Relaxed structures from a DFT study of a free-standing (-111) film of 5 cation layers cut from monoclinic (P21/c) Hf0.5Zr0.5O2; Hf and Zr in alternate planes, with 2 × (O replaced by 2 F) on each face per 44 Å² cell

They can include metastable forms, forms that only their symmetry keeps from distorting, and reference structures, such as a clean host or a free molecule. Many lattices were held, and may come from another functional. Learned potentials proposed many of the starting structures, and made any amorphous part.

A film (8 F, 10 Hf, 36 O and 10 Zr atoms), relaxed in r2SCAN+rVV10:
64
Lattice="6.7262 0 0 3.2387 6.5365 0 0 0 31.2" pbc="T T F"
F 3.873 4.912 7.005
F 1.949 1.028 7.385
F 8.317 4.186 8.094
O 5.556 3.508 8.608
F 6.66 0.165 8.76
Zr 3.635 4.455 8.832
O 3.99 0.01 9.188
Zr 2.07 0.95 9.281
Hf 5.283 1.636 9.346
O 3.394 2.484 9.27
Hf 7.02 4.546 9.629
O 7.304 2.284 10.008
O 5.07 5.516 10.094
O 8.962 4.758 10.466
O 5.136 1.799 11.274
O 2.358 1.147 11.633
O 6.8 4.291 11.731
Zr 7.117 2.064 12.126
O 0.185 0.046 12.333
Hf 5.338 5.694 12.37
O 4.036 4.092 12.519
Zr 8.829 5.017 12.471
Hf 3.819 2.089 12.835
O 7.323 6.411 13.133
O 1.865 3.032 13.324
O 5.766 2.275 13.683
O 5.154 5.963 14.376
O 9.093 5.249 14.769
O 3.598 1.853 14.938
Zr 7.109 6.162 15.27
Hf 2.118 3.263 15.543
O 6.922 4.143 15.5
O 7.549 1.666 15.712
Zr 5.608 2.563 15.693
Hf 3.853 6.196 15.964
O 4.106 3.989 16.296
O 5.373 0.575 16.485
O 5.785 6.371 16.845
O 1.936 3.517 17.547
O 5.875 2.792 17.932
O 3.622 5.966 18.096
Zr 3.898 3.734 18.408
O 3.709 1.718 18.701
Hf 5.624 0.807 18.752
Zr 2.385 0.134 18.861
O 7.555 5.764 18.869
Hf 7.335 3.759 19.116
O 0.902 1.55 19.5
O 5.379 4.676 19.618
O 2.559 4.013 19.965
O 5.469 1.03 20.754
O 2.656 0.3 21.146
O 7.123 3.545 21.221
Zr 0.684 1.27 21.619
O 4.334 3.316 21.926
Zr 2.429 4.184 21.912
Hf 5.643 4.86 21.927
O 3.753 5.795 22.074
Hf 4.073 1.354 22.373
F 7.752 5.686 22.455
O 2.167 2.307 22.629
F 6.065 1.6 23.144
F 5.815 4.694 23.811
F 3.789 0.899 24.195

A film (8 F, 10 Hf, 36 O and 10 Zr atoms), relaxed in r2SCAN+rVV10:
64
Lattice="6.7262 0 0 3.2387 6.5365 0 0 0 30.9" pbc="T T F"
F 5.799 1.147 7.003
F 4.766 6.103 7.565
F 8.48 4.504 7.792
O 5.519 3.63 8.31
O 3.325 2.402 8.6
Zr 3.675 4.493 8.709
Hf 5.283 1.622 8.796
Zr 2.082 0.853 9.135
O 7.213 6.513 9.087
F 6.613 0.033 9.206
Hf 7.052 4.485 9.385
O 7.327 2.326 9.575
O 5.126 5.375 10.016
O 2.342 4.413 10.274
O 5.114 1.949 10.893
O 2.335 1.136 11.247
O 6.866 4.263 11.489
Zr 7.059 2.042 11.774
O 0.177 0.005 11.999
Hf 5.349 5.658 12.121
Zr 8.847 4.972 12.256
O 4.076 4.088 12.436
Hf 3.851 2.061 12.493
O 7.312 6.411 12.819
O 1.871 2.952 13.02
O 5.786 2.162 13.377
O 5.143 6.068 14.107
O 9.081 5.255 14.468
O 3.616 1.853 14.648
Zr 7.096 6.184 14.987
O 6.904 4.139 15.097
Hf 2.118 3.249 15.224
Zr 5.602 2.573 15.383
O 7.546 1.684 15.493
Hf 3.841 6.205 15.681
O 4.1 4.005 15.981
O 5.366 0.576 16.193
O 5.786 6.326 16.567
O 1.917 3.592 17.223
O 5.862 2.824 17.616
O 3.613 5.99 17.813
Zr 3.887 3.763 18.096
Hf 5.612 0.838 18.447
O 3.69 1.742 18.359
Zr 2.375 0.159 18.572
O 7.55 5.797 18.609
Hf 7.325 3.787 18.806
O 0.89 1.585 19.191
O 5.368 4.694 19.317
O 2.552 4.009 19.658
O 5.451 1.093 20.446
O 2.644 0.338 20.839
O 7.113 3.581 20.919
Zr 0.669 1.311 21.312
O 4.321 3.355 21.643
Zr 2.415 4.216 21.601
Hf 5.632 4.896 21.617
O 3.736 5.831 21.738
Hf 4.06 1.392 22.073
F 7.744 5.725 22.146
O 2.153 2.34 22.326
F 6.056 1.628 22.843
F 5.793 4.763 23.503
F 3.784 0.941 23.897

A film (8 F, 10 Hf, 36 O and 10 Zr atoms), relaxed in r2SCAN+rVV10:
64
Lattice="6.7262 0 0 3.2387 6.5365 0 0 0 31.3" pbc="T T F"
F 3.779 4.412 7
F 5.623 5.87 8.262
F 8.378 4.323 8.502
O 5.605 3.369 8.917
Zr 3.799 4.476 8.878
O 0.108 0.083 9.134
O 3.397 2.242 9.221
Hf 5.379 1.451 9.676
Zr 2.11 0.77 9.76
Hf 6.981 4.405 9.975
O 7.357 6.418 10.079
O 7.387 2.271 10.383
O 5.107 5.263 10.623
F 2.406 4.404 10.858
O 5.168 1.931 11.609
O 2.37 1.081 11.958
O 6.95 4.222 12.138
Zr 7.139 2.004 12.478
O 3.411 6.48 12.536
Hf 5.384 5.591 12.682
Zr 8.865 4.969 12.938
O 4.077 4.048 13.067
Hf 3.866 2.015 13.178
O 7.338 6.372 13.475
O 1.907 2.929 13.701
O 5.809 2.085 14.074
O 5.132 6.074 14.695
O 9.088 5.234 15.08
O 3.617 1.817 15.319
Zr 7.095 6.151 15.61
O 6.914 4.101 15.693
Hf 2.123 3.22 15.892
Zr 5.599 2.568 16.057
O 0.848 1.664 16.237
Hf 3.86 6.166 16.288
O 4.073 3.987 16.618
O 5.384 0.542 16.826
O 5.787 6.195 17.172
O 1.892 3.673 17.884
O 5.852 2.879 18.27
O 3.62 5.973 18.462
O 3.648 1.723 18.764
Zr 3.847 3.771 18.789
Hf 5.593 0.859 19.006
Zr 2.358 0.184 19.148
O 7.554 5.82 19.286
Hf 7.373 3.791 19.5
O 0.821 1.59 19.785
O 5.391 4.691 20.041
O 2.571 3.843 20.378
O 5.332 1.42 20.974
O 2.581 0.461 21.254
O 7.091 3.522 21.701
Zr 7.368 1.351 21.9
Hf 5.619 4.977 22.112
F 7.804 5.816 22.071
O 3.738 5.848 22.178
Hf 4.022 1.332 22.535
Zr 2.418 4.21 22.511
O 4.396 3.415 22.653
O 2.188 2.191 22.986
F 5.865 1.273 23.492
F 6.161 6.245 23.677
F 8.617 4.692 24.3
